Relaxed structures: PtSe2 on Mo0.5W0.5S2

In the stack, the two sheets are strained by up to about 3% to share a cell.

The stack (Mo8Pt13S32Se26W8), relaxed in r2SCAN+rVV10:
87
Lattice="13.0033 0 0 6.5016 11.2618 0 0 0 23.2003" pbc="T T F"
S 3.251 1.883 7.028
S 6.502 1.882 7.027
S 9.753 1.883 7.028
S 13.003 1.881 7.028
S 4.876 4.687 7.025
S 8.127 4.687 7.025
S 11.377 4.686 7.023
S 14.629 4.686 7.024
S 6.501 7.514 7.028
S 9.752 7.513 7.025
S 13.003 7.513 7.024
S 16.255 7.512 7.027
S 8.126 10.319 7.024
S 11.379 10.319 7.021
S 14.629 10.318 7.023
S 17.88 10.318 7.025
W 4.878 2.824 8.561
W 8.128 2.824 8.561
W 11.377 2.824 8.561
W 14.629 2.823 8.561
Mo 3.25 5.622 8.56
Mo 6.501 5.624 8.561
Mo 9.751 5.625 8.558
Mo 13.002 5.622 8.556
W 8.126 8.457 8.559
W 11.378 8.455 8.554
W 14.629 8.453 8.556
W 17.879 8.454 8.561
Mo 6.502 11.255 8.562
Mo 9.754 11.255 8.558
Mo 13.006 11.254 8.557
Mo 16.255 11.254 8.56
S 3.254 1.882 10.095
S 6.505 1.881 10.095
S 9.752 1.882 10.096
S 13.003 1.883 10.097
S 4.876 4.686 10.102
S 8.126 4.69 10.099
S 11.373 4.69 10.094
S 14.626 4.686 10.097
S 6.501 7.514 10.095
S 9.752 7.518 10.086
S 13 7.511 10.082
S 16.251 7.508 10.093
S 8.13 10.321 10.096
S 11.384 10.318 10.087
S 14.63 10.313 10.092
S 17.88 10.315 10.1
Se 11.313 0.748 13.5
Se 1.81 1.613 13.501
Se 5.309 2.482 13.501
Se 8.812 3.346 13.501
Se 12.318 4.211 13.504
Se 15.819 5.08 13.502
Se 6.312 5.943 13.501
Se 9.812 6.806 13.508
Se 13.317 7.679 13.511
Se 16.816 8.547 13.503
Se 7.309 9.407 13.502
Se 10.808 10.276 13.509
Se 14.311 11.149 13.505
Pt 0.31 0.171 14.871
Pt 3.81 1.037 14.874
Pt 7.311 1.903 14.874
Pt 10.812 2.768 14.872
Pt 14.314 3.635 14.873
Pt 4.812 4.502 14.874
Pt 8.312 5.366 14.875
Pt 11.813 6.232 14.875
Pt 15.316 7.101 14.875
Pt 5.812 7.966 14.872
Pt 9.311 8.832 14.875
Pt 12.813 9.701 14.876
Pt 16.314 10.566 14.874
Se 5.811 0.46 16.245
Se 9.312 1.326 16.245
Se 12.814 2.192 16.244
Se 3.311 3.058 16.246
Se 6.811 3.924 16.246
Se 10.312 4.79 16.245
Se 13.815 5.657 16.245
Se 4.312 6.522 16.246
Se 7.811 7.387 16.245
Se 11.313 8.255 16.245
Se 14.814 9.122 16.245
Se 18.314 9.987 16.244
Se 8.812 10.854 16.245
